Relaxed surfaces of Ba7Ga6C36 (P-62m)

Miller indices refer to the conventional cell with roughly a = 7.5 Å, c = 15.3 Å. A slab's termination, or an adsorbate's site, needn't be the most stable one. Unless it was free, the lattice is the bulk crystal's, which may come from another functional.

A (21-31) slab (35 Ba, 180 C and 30 Ga atoms), relaxed in r2SCAN+rVV10 with the first 84 atoms held:
245
Lattice="17.0843 0 0 -8.1378 17.9737 0 0 0 27.8538" pbc="T T F"
Ga 6.915 0.037 11.918
Ga 4.202 6.028 11.918
C -0.974 4.716 12.182
C 10.423 4.713 12.184
C -3.688 10.711 12.181
C 7.752 10.726 12.187
C -6.399 16.698 12.182
C 5.037 16.718 12.194
Ba 0.926 7.122 12.339
Ba 12.202 7.071 12.32
Ba 3.681 13.012 12.3
C -5.856 15.399 12.446
C -0.433 3.417 12.453
C 11.007 3.432 12.458
C -3.104 9.43 12.456
C 8.293 9.428 12.458
C 5.58 15.418 12.458
Ga 5.83 2.124 12.722
Ga 0.404 14.106 12.722
C 0.654 0.81 12.99
C 12.091 0.834 12.993
C -2.014 6.817 12.994
C 9.333 6.808 12.991
C -4.769 12.792 12.982
C 6.623 12.799 12.981
Ba 2.553 3.219 13.144
Ba 5.309 9.107 13.103
C 7.168 11.492 13.25
C -1.514 5.498 13.254
C 9.878 5.502 13.26
C -4.229 11.493 13.253
C -6.942 17.484 13.254
C 4.496 17.505 13.261
Ga 2.032 10.202 13.525
Ga -0.681 16.193 13.525
C -0.432 2.899 13.788
C 11.006 2.92 13.797
C -3.104 8.912 13.801
C 8.293 8.912 13.798
C -5.814 14.903 13.791
C 5.578 14.906 13.796
Ba 6.936 5.203 13.908
Ba -3.957 17.289 13.946
C 0.111 1.597 14.056
C 11.547 1.62 14.061
C -2.559 7.606 14.07
C 8.833 7.612 14.068
C -5.269 13.596 14.06
C 6.078 13.587 14.056
Ga 3.66 6.298 14.329
Ga 0.947 12.289 14.329
C -1.516 4.985 14.592
C 9.92 5.006 14.605
C -4.229 10.977 14.593
C 7.168 10.974 14.594
C -6.943 16.973 14.591
C 4.497 16.987 14.597
Ba 8.563 1.299 14.71
Ba 8.947 13.333 14.73
Ba -2.329 13.384 14.75
C -0.974 3.686 14.856
C 10.463 3.706 14.869
C -3.688 9.678 14.864
C 7.752 9.693 14.869
C -6.359 15.691 14.866
C 5.038 15.689 14.868
Ga 5.287 2.394 15.132
Ga 2.574 8.385 15.132
C 0.113 1.079 15.393
C 11.506 1.086 15.391
C -2.601 7.072 15.4
C 8.836 7.095 15.404
C -5.269 13.078 15.404
C 6.078 13.07 15.401
Ba 2.054 15.368 15.514
Ba -0.702 9.48 15.555
C -2.059 5.771 15.664
C 9.378 5.793 15.672
C -4.769 11.759 15.665
C 6.623 11.763 15.67
C -7.484 17.754 15.664
C 3.913 17.753 15.66
Ga 4.202 4.481 15.936
Ga -1.223 16.463 15.936
Ba -2.166 15.018 7.647
Ba 4.108 14.865 7.736
Ba 15.116 2.938 7.849
Ba 0.779 9.025 7.841
Ga 6.671 1.439 8.122
C 1.65 0.148 8.336
C 7.578 12.125 8.296
C 13.717 0.459 8.42
Ba 2.431 4.655 8.421
C 10.481 6.203 8.368
C -0.223 6.535 8.435
Ga 5.73 3.625 8.514
C -0.117 5.176 8.547
C -2.864 12.562 8.542
Ga 0.999 15.929 8.493
C 11.118 5.165 8.6
C 8.086 11.016 8.552
C -5.986 17.001 8.553
C 5.692 17.142 8.56
C -2.539 11.335 8.743
Ba 5.234 10.503 8.808
C 0.675 2.422 8.948
C 9.125 8.305 8.902
C 6.458 14.327 8.927
C 12.661 2.642 9.122
C -4.336 14.553 9.103
C 1.096 1.111 9.223
C 9.786 7.121 9.198
C -1.448 8.622 9.174
C 7.03 13.089 9.208
Ga 2.374 11.958 9.311
C 13.04 1.307 9.372
Ba 6.837 6.652 9.357
C -1.048 7.279 9.391
C -3.804 13.299 9.387
Ga -0.655 17.535 9.463
C -0.356 4.508 9.805
C 8.172 10.366 9.799
C -2.892 10.526 9.848
C -5.869 16.367 9.805
C 5.633 16.474 9.819
Ba 4.167 0.663 9.916
C 11.238 4.527 9.854
C 0.135 3.155 10.039
C 8.694 9.066 10.021
C 6.068 15.119 10.038
C 11.883 3.273 10.116
C -2.338 9.225 10.09
Ga 1.239 14.021 10.092
C -5.151 15.162 10.081
Ga 3.707 7.802 10.166
Ba 8.776 2.841 10.287
C 1.116 0.512 10.57
C 12.807 0.64 10.645
C 9.825 6.509 10.558
C -1.403 6.585 10.611
C 7.141 12.527 10.57
C -4.054 12.602 10.635
C 10.474 5.257 10.844
C 7.681 11.228 10.841
C -6.464 17.185 10.838
C -0.939 5.259 10.865
C -3.595 11.27 10.865
C 5.121 17.284 10.883
Ga 5.327 3.89 10.999
Ga 2.675 9.972 10.98
Ba -0.546 11.323 11.162
C 0.083 2.618 11.382
C 11.659 2.685 11.42
C 8.761 8.601 11.38
C -2.501 8.662 11.403
C -5.245 14.627 11.401
C 6.112 14.628 11.386
Ba 2.059 16.955 11.411
C 0.608 1.316 11.644
C 9.267 7.297 11.638
C 6.641 13.331 11.647
C 12.174 1.387 11.683
C -1.989 7.354 11.663
C -4.704 13.339 11.667
C -1.066 3.125 16.167
C 10.509 3.195 16.201
C -3.701 9.148 16.194
C 7.785 9.19 16.213
C -6.286 15.206 16.218
C 4.997 15.154 16.19
C -0.557 1.822 16.429
Ba 0.895 5.515 16.424
C 10.997 1.879 16.459
C -3.183 7.844 16.459
C 8.339 7.908 16.475
C -5.74 13.91 16.488
C 5.505 13.852 16.451
Ba 3.457 11.403 16.575
Ga 5.788 0.652 16.867
Ga 0.213 12.508 16.89
C -2.195 5.187 16.961
C 9.503 5.31 17.015
C -4.764 11.239 16.998
C 6.635 11.251 17.012
C -7.554 17.201 16.988
C 3.87 17.208 16.972
C -1.725 3.861 17.2
C 4.361 15.896 17.23
C 10.051 4.013 17.28
C -4.244 9.937 17.259
C 7.253 9.986 17.286
C -6.889 15.964 17.282
Ba 2.301 1.648 17.593
Ba 5.231 7.666 17.626
C 16.294 1.229 17.723
Ga 1.791 8.595 17.69
Ga -0.777 14.664 17.692
C 10.892 1.326 17.791
C -3.273 7.303 17.791
C 8.447 7.45 17.842
C 5.326 13.287 17.764
C -5.721 13.418 17.836
C 14.283 5.961 18.009
C 5.97 12.04 18.029
C 3.243 17.946 18.02
C 8.816 17.957 17.991
C 9.04 6.157 18.075
C -5.269 12.076 18.053
Ba 7.136 3.779 18.196
Ga 3.641 4.856 18.424
C 3.97 15.186 18.433
C 15.094 3.173 18.456
Ga 0.474 10.518 18.519
Ba -3.86 15.832 18.473
C 10.066 3.43 18.627
C 12.823 9.354 18.598
C -6.801 15.383 18.649
C 15.491 1.849 18.71
C 7.37 9.427 18.652
C 4.393 13.846 18.663
C 10.349 2.068 18.879
C 13.277 8.052 18.877
C -6.143 14.188 18.947
C 8.008 8.216 18.954
Ba -2.455 11.912 19.067
Ga 2.067 6.609 19.164
C 8.983 17.349 19.249
C 14.188 5.28 19.262
C 5.996 11.34 19.25
C 11.762 11.416 19.295
C 3.031 17.28 19.279
Ga 5.393 0.827 19.357
C 14.348 3.993 19.387
C 9.306 5.628 19.379
C 3.131 15.918 19.378
C 6.611 10.287 19.484
C 9.632 16.318 19.488
Ba 0.501 17.773 19.476
C 9.706 4.421 19.588
C 12.15 10.214 19.568
Ga 4.418 2.978 19.711
Ba -1.206 7.576 19.902
Ba 13.006 1.516 19.951
Ba 2.099 13.465 19.964
Ba 10.623 7.932 20.117

A (21-34) slab (35 Ba, 180 C and 30 Ga atoms), relaxed in r2SCAN+rVV10 with the first 98 atoms held:
245
Lattice="19.7301 0 0 8.4558 18.2098 0 0 0 26.1021" pbc="T T F"
C 4.696 0.979 11.088
C 11.269 1.017 11.115
C 17.848 0.975 11.094
C 10.334 13.161 11.119
C 16.916 13.16 11.119
C 23.488 13.161 11.12
Ga 8.926 6.924 11.334
Ga 15.502 6.924 11.334
Ba 13.623 9.852 11.267
Ba 10.804 3.995 11.401
C 7.519 0.688 11.546
C 6.575 12.833 11.547
C 0.941 0.684 11.553
C 14.099 0.725 11.575
C 13.15 12.828 11.556
C 19.73 12.871 11.577
C 2.349 0.54 11.778
C 8.925 0.541 11.777
C 15.507 0.541 11.779
C 7.99 12.687 11.777
C 14.565 12.682 11.786
C 21.14 12.725 11.806
Ga 13.153 6.487 12.021
Ga 19.73 6.487 12.021
Ba 17.851 9.416 11.953
Ba 14.093 15.592 12.021
Ba 15.033 3.559 12.088
C 18.32 0.25 12.235
C 5.165 0.292 12.256
C 11.74 0.287 12.265
C 10.804 12.434 12.264
C 17.382 12.434 12.264
C 23.954 12.434 12.263
C 6.581 0.146 12.486
C 13.155 0.141 12.495
C 19.731 0.104 12.464
C 25.362 12.249 12.467
C 12.211 12.286 12.496
C 18.789 12.29 12.489
Ba 22.08 8.98 12.64
Ga 4.228 6.051 12.708
Ga 17.381 6.051 12.708
Ba 19.26 3.122 12.776
C 8.462 11.957 12.926
C 21.612 11.999 12.948
C 11.27 18.024 12.922
C 17.851 18.023 12.923
C 24.428 18.023 12.922
C 15.034 11.995 12.954
C 25.835 17.88 13.148
C 9.87 11.852 13.18
C 16.442 11.852 13.18
C 23.018 11.853 13.179
C 12.678 17.918 13.176
C 19.258 17.876 13.155
Ba 6.577 8.543 13.327
Ga 8.456 5.615 13.394
Ga 21.609 5.615 13.394
Ba 3.758 2.686 13.462
C 6.103 11.519 13.616
C 19.258 11.525 13.608
C 12.683 11.562 13.637
C 8.929 17.589 13.607
C 15.508 17.626 13.635
C 22.08 17.585 13.613
C 7.518 11.373 13.846
C 20.674 11.379 13.837
C 10.334 17.441 13.838
C 16.916 17.442 13.839
C 23.488 17.441 13.839
C 14.094 11.416 13.866
Ba 10.804 8.107 14.013
Ba 7.987 2.25 14.149
Ga 6.107 5.178 14.081
Ga 12.684 5.178 14.081
Ba 7.046 14.283 14.081
C 10.335 11.125 14.324
C 16.907 11.125 14.323
C 23.488 11.125 14.325
C 13.15 17.188 14.325
C 19.73 17.151 14.296
C 26.305 17.193 14.317
C 18.315 10.941 14.527
C 11.742 10.982 14.549
C 7.99 17.047 14.547
C 21.14 17.005 14.525
C 5.165 10.977 14.556
C 14.565 17.042 14.555
Ba 15.033 7.671 14.7
Ba 12.214 1.813 14.836
Ga 10.335 4.742 14.768
Ga 16.912 4.742 14.768
C 21.145 10.649 14.987
C 7.987 10.686 15.014
C 14.566 10.69 15.008
C 10.804 16.714 14.983
C 17.382 16.714 14.983
C 23.954 16.715 14.982
Ba 9.761 5 7.811
Ba 16.119 11.883 8.042
Ga 11.605 8.183 8.228
Ga 13.742 9.349 8.164
Ba 13.866 5.863 8.292
C 18.412 14.962 8.324
C 6.178 3.127 8.448
Ba 8.329 17.435 8.386
C 19.64 14.941 8.535
C 11.816 15.231 8.498
Ba 22.819 17.515 8.498
C 7.461 2.993 8.6
Ga 18.242 9.283 8.634
C 13.027 14.976 8.602
C 20.615 3.086 8.728
C 12.632 3.48 8.72
C 19.35 3.456 8.728
Ba 20.662 11.499 8.809
C 15.928 14.61 8.777
C 10.319 2.609 8.928
C 24.912 15.844 8.855
C 3.736 2.777 9.036
C 13.979 3.347 8.968
Ba 17.693 5.562 9.019
C 26.261 15.621 9.02
C 16.908 2.867 9.118
C 17.295 14.495 9.055
C 9.359 15.036 9.122
C 22.556 14.965 9.094
C 5.112 2.485 9.155
C 11.705 2.467 9.174
Ga 15.926 8.564 9.231
C 10.716 14.72 9.242
C 18.283 2.634 9.312
Ba 22.148 5.218 9.34
Ga 22.524 8.829 9.371
C 23.946 14.878 9.384
C 13.648 14.126 9.528
C 1.429 2.139 9.629
C 8.001 2.086 9.571
C 14.546 2.22 9.643
Ba 5.279 10.957 9.568
C 20.246 14.291 9.631
C 9.417 1.898 9.749
C 15.064 13.998 9.716
C 2.851 1.986 9.81
C 15.988 2.036 9.812
C 7.027 14.537 9.807
Ga 20.154 8.169 9.915
C 21.657 14.208 9.865
C 8.461 14.299 9.929
Ga 7.128 8.205 10.077
Ba 9.609 10.39 10.136
C 5.634 1.621 10.211
C 12.208 1.598 10.216
C 18.796 1.635 10.237
C 11.262 13.791 10.244
C 17.853 13.754 10.211
C 24.43 13.912 10.339
C 7.045 1.465 10.429
C 12.666 13.548 10.408
C 13.62 1.479 10.456
C 20.201 1.472 10.457
C 19.262 13.647 10.465
Ga 11.283 7.412 10.594
Ga 4.703 7.73 10.629
C 25.834 13.762 10.558
Ba 6.473 4.767 10.659
C 3.301 1.121 10.867
C 9.866 1.127 10.873
C 16.446 1.14 10.865
C 15.517 13.253 10.865
C 22.091 13.338 10.925
C 8.928 13.369 10.929
C 9.394 10.523 15.234
C 15.967 10.549 15.237
C 22.542 10.527 15.223
C 18.783 16.545 15.185
C 12.199 16.636 15.236
C 25.353 16.63 15.234
Ba 19.363 6.869 15.45
Ga 21.142 3.9 15.499
Ga 14.558 4.242 15.509
C 18.788 10.136 15.627
C 5.636 10.185 15.645
C 21.616 16.236 15.636
C 12.213 10.23 15.672
C 8.473 16.406 15.749
C 15.043 16.373 15.715
C 7.042 10.013 15.855
C 20.207 9.987 15.852
C 13.624 10.096 15.898
C 23.019 16.114 15.879
C 16.441 16.182 15.921
Ga 18.694 3.456 16.039
C 9.881 16.285 15.989
Ba 16.221 1.233 16.092
Ga 5.682 3.513 16.246
C 9.855 9.612 16.261
C 22.989 9.644 16.266
C 19.232 15.739 16.29
C 4.676 9.477 16.428
C 11.296 9.453 16.442
C 16.416 9.772 16.361
C 17.841 9.558 16.532
C 20.646 15.594 16.474
C 25.804 16.037 16.473
C 12.659 16.138 16.501
C 7.566 8.981 16.73
C 14.053 15.948 16.673
Ba 0.801 0.777 16.837
Ga 3.358 2.812 16.787
Ba 3.613 6.396 16.775
C 7.48 16.088 16.75
Ga 9.894 3.068 16.875
C 8.937 8.737 16.895
C 20.719 9.143 16.932
C 14.124 9.205 16.913
Ba 19.413 12.726 17.019
C 23.599 15.384 17.043
Ba 8.156 6.075 17.089
C 11.861 8.31 17.079
C 22.099 8.864 17.052
C 16.978 15.451 17.083
C 15.511 9.066 17.176
C 18.339 15.163 17.25
C 6.491 8.163 17.298
C 13.205 8.18 17.342
C 5.235 8.504 17.287
C 10.444 16.026 17.343
C 24.948 15.391 17.374
Ga 7.559 2.346 17.49
C 18.367 8.632 17.498
C 21.226 14.785 17.508
C 19.67 8.452 17.639
C 22.477 14.808 17.63
C 11.81 16.053 17.63
Ba 11.969 5.812 17.814
C 14.684 15.466 17.834
Ga 12.111 2.315 17.928
Ga 14.24 3.494 17.883
C 15.904 15.261 17.998
C 8.113 15.787 17.966
Ba 18.178 17.969 17.968
Ba 4.995 0.157 18.196
C 9.331 15.832 18.198
Ba 16.123 6.718 18.33

A (21-34) slab (35 Ba, 180 C and 30 Ga atoms), relaxed in r2SCAN+rVV10 with the first 98 atoms held:
245
Lattice="19.7301 0 0 8.4558 18.2098 0 0 0 26.1701" pbc="T T F"
C 8.46 7.925 11.187
C 15.032 7.926 11.188
C 21.609 7.926 11.187
C 17.848 13.95 11.162
C 11.269 13.992 11.183
C 24.426 13.954 11.156
Ba 5.167 4.616 11.335
Ga 7.046 1.688 11.402
Ga 20.2 1.688 11.402
Ba 10.804 16.97 11.469
C 4.694 7.593 11.624
C 11.274 7.635 11.645
C 17.849 7.598 11.615
C 7.519 13.663 11.614
C 14.099 13.7 11.643
C 20.671 13.659 11.621
C 19.264 7.452 11.845
C 8.925 13.515 11.845
C 15.507 13.515 11.847
C 22.079 13.515 11.846
C 6.109 7.447 11.854
C 12.684 7.49 11.874
Ba 9.395 4.181 12.021
Ga 4.698 1.252 12.089
Ga 11.274 1.252 12.089
Ba 5.637 10.357 12.089
Ba 15.033 16.533 12.156
C 8.926 7.199 12.332
C 15.498 7.199 12.331
C 22.079 7.199 12.333
C 18.32 13.224 12.303
C 11.74 13.261 12.333
C 24.896 13.267 12.324
C 16.906 7.014 12.535
C 19.731 13.079 12.532
C 3.755 7.051 12.564
C 10.333 7.055 12.557
C 6.581 13.121 12.554
C 13.155 13.115 12.563
Ba 13.624 3.744 12.708
Ga 8.926 0.816 12.776
Ga 15.502 0.816 12.776
Ba 19.26 16.097 12.844
C 19.736 6.722 12.994
C 6.578 6.76 13.022
C 13.157 6.764 13.016
C 9.395 12.787 12.991
C 15.973 12.788 12.99
C 22.544 12.789 12.99
C 7.986 6.617 13.248
C 14.562 6.617 13.247
C 21.144 6.616 13.248
C 10.802 12.641 13.223
C 17.38 12.645 13.216
C 23.952 12.683 13.244
Ba 17.851 3.308 13.395
Ga 13.153 0.379 13.462
Ga 19.73 0.379 13.462
Ba 23.488 15.661 13.53
C 4.228 6.327 13.705
C 10.803 6.289 13.676
C 17.378 6.284 13.684
C 13.624 12.35 13.681
C 7.052 12.391 13.703
C 20.203 12.354 13.675
C 12.218 6.143 13.906
C 18.792 6.138 13.914
C 5.638 6.181 13.934
C 8.46 12.206 13.907
C 15.032 12.206 13.907
C 21.609 12.206 13.906
Ba 2.348 2.872 14.081
Ba 18.321 9.048 14.149
Ga 12.684 18.153 14.149
Ga 25.837 18.153 14.149
Ba 7.987 15.225 14.217
C 8.451 5.89 14.391
C 15.032 5.89 14.393
C 21.61 5.89 14.392
C 11.274 11.915 14.364
C 17.849 11.958 14.385
C 24.424 11.953 14.393
C 3.287 5.746 14.618
C 9.859 5.705 14.595
C 16.439 5.742 14.624
C 6.109 11.807 14.623
C 12.684 11.77 14.593
C 19.264 11.812 14.615
Ba 6.577 2.435 14.768
Ga 10.335 17.717 14.836
Ga 16.912 17.717 14.836
Ba 12.214 14.788 14.904
C 12.689 5.413 15.055
C 6.11 5.455 15.076
C 19.262 5.451 15.083
C 8.926 11.479 15.051
C 15.498 11.48 15.05
C 22.079 11.479 15.051
Ba 5.988 8.3 6.857
Ga 5.619 4.726 7.885
Ba 9.583 17.923 7.919
C 9.937 9.439 8.172
Ba 5.321 0.675 8.341
C 11.198 9.484 8.421
C 4.643 9.79 8.549
Ba 21.354 12.29 8.521
C 25.899 16.171 8.531
Ga 3.621 3.417 8.643
C 23.076 10.222 8.568
Ga 9.715 3.699 8.733
C 7.474 16.012 8.686
Ba 11.967 6.263 8.817
C 7.495 9.161 8.774
C 16.515 10.219 8.758
C 20.61 16.07 8.798
C 19.341 16.417 8.793
C 12.644 16.469 8.807
C 17.739 10.083 8.917
Ba 9.133 0.226 9.033
C 8.862 9.052 9.031
Ba 12.491 11.866 9.045
C 10.323 15.573 8.978
C 14.049 9.717 9.112
C 23.475 15.719 9.07
C 13.991 16.354 9.071
Ga 7.34 3.324 9.24
C 20.69 9.82 9.245
C 11.714 15.454 9.242
C 24.859 15.45 9.214
C 16.909 15.815 9.188
Ga 14.015 3.65 9.426
C 22.079 9.538 9.382
C 15.418 9.557 9.353
C 18.282 15.592 9.381
Ba 22.204 18.173 9.369
Ba 16.515 5.698 9.632
C 5.146 8.906 9.575
C 7.994 15.064 9.631
C 11.753 9 9.656
C 21.156 15.133 9.708
C 14.55 15.194 9.707
C 6.595 8.686 9.753
C 18.369 9.216 9.823
C 9.416 14.865 9.804
C 13.176 8.941 9.91
C 15.986 15 9.883
C 22.585 14.961 9.87
Ga 11.711 2.836 9.978
C 19.783 9.055 9.992
Ga 18.382 2.954 10.128
Ba 20.826 5.164 10.254
C 9.39 8.473 10.265
C 22.55 8.565 10.334
C 12.213 14.597 10.297
C 18.795 14.598 10.302
C 25.366 14.593 10.277
C 15.97 8.644 10.365
C 4.217 8.328 10.494
C 10.793 8.397 10.537
C 7.048 14.439 10.498
C 13.627 14.449 10.513
C 20.199 14.446 10.525
Ga 2.802 2.139 10.625
C 17.384 8.498 10.587
Ga 15.943 2.508 10.684
Ba 26.195 17.737 10.748
C 7.056 8.008 10.927
C 9.863 14.096 10.935
C 16.445 14.114 10.937
C 23.032 14.094 10.932
C 13.629 8.098 10.985
C 20.214 8.129 11.006
C 10.325 11.301 15.245
C 23.486 11.28 15.248
C 7.503 5.318 15.3
C 14.086 5.275 15.281
C 20.664 5.296 15.303
C 16.896 11.374 15.296
Ga 21.149 16.942 15.542
Ga 14.609 17.217 15.531
C 6.579 10.921 15.644
Ba 10.785 1.695 15.747
C 16.911 4.943 15.705
C 3.754 4.998 15.746
C 10.344 4.969 15.731
C 13.154 10.99 15.701
C 19.746 11.047 15.742
C 18.313 4.782 15.923
C 7.986 10.777 15.871
C 14.564 10.838 15.924
C 21.153 10.811 15.908
C 11.752 4.817 15.955
C 5.169 4.859 15.97
Ga 18.743 16.428 16.044
Ba 16.303 14.202 16.068
C 14.538 4.374 16.306
C 21.12 4.409 16.348
C 10.768 10.445 16.307
C 23.951 10.361 16.264
Ga 25.464 16.481 16.262
C 5.661 10.161 16.419
C 17.346 10.604 16.433
C 2.821 4.243 16.532
C 15.951 4.215 16.472
C 7.942 4.585 16.462
C 12.181 10.323 16.515
C 9.356 4.429 16.635
C 18.763 10.486 16.63
Ba 20.592 13.738 16.627
Ba 14.967 1.144 16.714
C 18.838 3.763 16.81
Ga 23.098 15.812 16.779
C 8.468 9.832 16.851
C 21.697 9.914 16.943
C 20.206 3.55 17.002
C 5.671 3.99 17.022
C 15.126 9.976 16.984
Ga 10.016 16.128 16.952
C 13.648 3.619 17.125
C 12.305 3.994 17.052
C 23.06 9.639 17.101
C 9.863 9.727 17.122
Ba 19.554 0.904 17.244
C 3.387 3.088 17.151
C 16.498 9.826 17.231
C 16.516 3.248 17.332
C 7.053 3.923 17.332
C 6.153 9.144 17.301
Ba 24.921 13.074 17.278
C 17.774 2.921 17.36
C 4.722 2.973 17.395
C 7.506 8.926 17.485
C 12.775 9.484 17.483
C 19.381 9.622 17.547
Ga 7.652 15.308 17.501
Ga 13.768 15.952 17.469
C 14.011 9.401 17.608
C 9.975 3.794 17.736
C 20.594 9.373 17.667
Ba 9.604 7.197 17.834
Ba 3.805 0.554 17.948
C 11.208 3.622 17.895
Ba 4.469 7.248 17.862
Ba 9.613 12.521 18.05
Ga 11.769 14.954 18.394

A (10-11) slab (28 Ba, 144 C and 24 Ga atoms), relaxed in r2SCAN+rVV10 with the first 70 atoms held:
196
Lattice="14.9146 0 0 3.7286 16.6725 0 0 0 27.708" pbc="T T F"
Ga 1.243 4.584 11.869
Ga 3.729 4.584 11.869
Ga 8.7 4.584 11.869
Ga 11.186 4.584 11.869
C 3.729 9.846 12.517
C 11.186 9.846 12.517
C 6.218 9.888 12.539
C 8.696 9.888 12.539
C 13.676 9.888 12.539
C 16.154 9.888 12.539
C 4.971 15.397 12.52
C 7.457 15.395 12.525
C 9.944 15.396 12.521
C 12.429 15.397 12.52
C 14.914 15.395 12.525
C 17.401 15.396 12.521
Ba 6.215 6.829 12.813
Ba 13.672 6.829 12.813
Ba 2.485 1.504 12.911
Ba 9.943 1.504 12.911
C 2.481 9.567 13.182
C 4.977 9.567 13.182
C 7.457 9.61 13.202
C 9.938 9.567 13.182
C 12.434 9.567 13.182
C 14.914 9.61 13.202
C 3.728 15.121 13.178
C 6.215 15.118 13.182
C 8.7 15.118 13.183
C 11.186 15.121 13.178
C 13.672 15.118 13.182
C 16.157 15.118 13.183
Ga 4.972 3.75 13.854
Ga 7.457 3.75 13.854
Ga 12.429 3.75 13.854
Ga 14.915 3.75 13.854
C 2.481 9.009 14.51
C 4.977 9.009 14.51
C 9.938 9.009 14.51
C 12.434 9.009 14.51
C 7.457 9.054 14.526
C 14.914 9.054 14.526
C 3.729 14.608 14.518
C 6.218 14.564 14.504
C 8.696 14.564 14.503
C 11.186 14.608 14.518
C 13.676 14.564 14.504
C 16.154 14.564 14.503
Ba 2.485 5.995 14.798
Ba 9.943 5.995 14.798
Ba 3.729 11.669 14.846
Ba 11.186 11.669 14.846
Ba 6.214 0.671 14.895
Ba 13.671 0.671 14.895
C 3.729 8.73 15.175
C 11.186 8.73 15.175
C 6.218 8.775 15.189
C 8.696 8.774 15.189
C 13.676 8.775 15.189
C 16.154 8.774 15.189
C 4.977 14.329 15.183
C 7.457 14.285 15.166
C 9.938 14.329 15.182
C 12.434 14.329 15.183
C 14.914 14.285 15.166
C 17.395 14.329 15.182
Ga 1.243 2.916 15.839
Ga 3.729 2.916 15.839
Ga 8.7 2.916 15.839
Ga 11.186 2.916 15.839
Ba 4.823 11.484 6.526
Ba 12.281 11.484 6.526
Ba 2.422 2.054 7.013
Ba 9.879 2.054 7.013
Ba 7.903 14.141 8.419
Ba 15.36 14.141 8.419
C 1.247 0.318 8.535
C 6.217 0.339 8.492
C 8.704 0.318 8.535
C 13.675 0.339 8.492
C 3.722 0.387 8.557
C 11.179 0.387 8.557
C 8.702 11.643 8.596
C 16.159 11.643 8.596
C 3.727 11.792 8.71
C 6.218 11.805 8.69
C 11.185 11.792 8.71
C 13.675 11.805 8.69
C 7.454 0.015 9.153
C 14.911 0.015 9.153
C 2.481 0.078 9.218
C 4.981 0.108 9.185
C 9.938 0.078 9.218
C 12.438 0.108 9.185
C 7.461 11.376 9.265
C 9.935 11.42 9.284
C 14.919 11.376 9.265
C 17.392 11.42 9.284
C 4.973 11.501 9.348
C 12.431 11.501 9.348
Ga 2.477 4.187 9.545
Ga 9.934 4.187 9.545
Ga 4.911 5.641 9.841
Ga 7.492 5.616 9.843
Ga 12.368 5.641 9.841
Ga 14.949 5.616 9.843
Ba 6.245 2.468 10.296
Ba 13.702 2.468 10.296
Ba 2.453 7.886 10.355
Ba 9.91 7.886 10.355
C 3.728 16.176 10.524
C 6.212 16.18 10.55
C 8.704 16.225 10.546
C 11.185 16.176 10.524
C 13.669 16.18 10.55
C 16.161 16.225 10.546
C 2.481 10.836 10.619
C 4.977 10.804 10.618
C 7.455 10.781 10.596
C 9.939 10.836 10.619
C 12.435 10.804 10.618
C 14.912 10.781 10.596
C 3.73 10.517 11.25
C 6.218 10.483 11.239
C 8.694 10.511 11.247
C 11.187 10.517 11.25
C 13.675 10.483 11.239
C 16.151 10.511 11.247
C 4.966 15.913 11.191
C 7.459 15.934 11.199
C 9.947 15.94 11.195
C 12.423 15.913 11.191
C 14.916 15.934 11.199
C 17.404 15.94 11.195
C 6.232 8.084 16.443
C 13.689 8.084 16.443
C 3.748 8.13 16.469
C 8.705 8.126 16.46
C 11.206 8.13 16.469
C 16.163 8.126 16.46
C 4.974 14.041 16.592
C 7.455 14.011 16.573
C 9.937 14.032 16.584
C 12.431 14.041 16.592
C 14.912 14.011 16.573
C 17.395 14.032 16.584
C 4.995 7.706 17.036
C 7.475 7.687 17.029
C 12.453 7.706 17.036
C 14.932 7.687 17.029
C 2.501 7.768 17.062
C 9.959 7.768 17.062
C 3.724 13.997 17.304
C 6.217 13.992 17.294
C 8.692 13.983 17.274
C 11.181 13.997 17.304
C 13.674 13.992 17.294
C 16.15 13.983 17.274
Ga 4.558 1.162 17.721
Ga 12.015 1.162 17.721
Ba 6.107 4.147 17.687
Ba 13.565 4.147 17.687
Ga 1.97 4.042 18.017
Ga 9.428 4.042 18.017
C 2.525 6.709 18.035
C 9.983 6.709 18.035
C 7.476 6.752 18.143
C 14.933 6.752 18.143
C 5.009 6.846 18.194
C 12.467 6.846 18.194
Ba 1.117 0.209 18.267
Ba 8.574 0.209 18.267
C 8.743 6.069 18.423
C 16.2 6.069 18.423
C 3.767 6.247 18.586
C 11.224 6.247 18.586
C 3.724 14.218 18.749
C 6.209 14.2 18.738
C 8.694 14.221 18.699
C 11.181 14.218 18.749
C 13.667 14.2 18.738
C 16.152 14.221 18.699
C 6.252 6.414 18.79
C 13.71 6.414 18.79
Ga 3.437 2.554 19.434
Ga 10.895 2.554 19.434
C 7.457 14.428 19.39
C 14.914 14.428 19.39
C 4.972 14.458 19.43
C 9.929 14.502 19.384
C 12.43 14.458 19.43
C 17.386 14.502 19.384
Ba 2.677 5.533 20.777
Ba 10.134 5.533 20.777
Ba 8.534 16.23 20.864
Ba 15.992 16.23 20.864
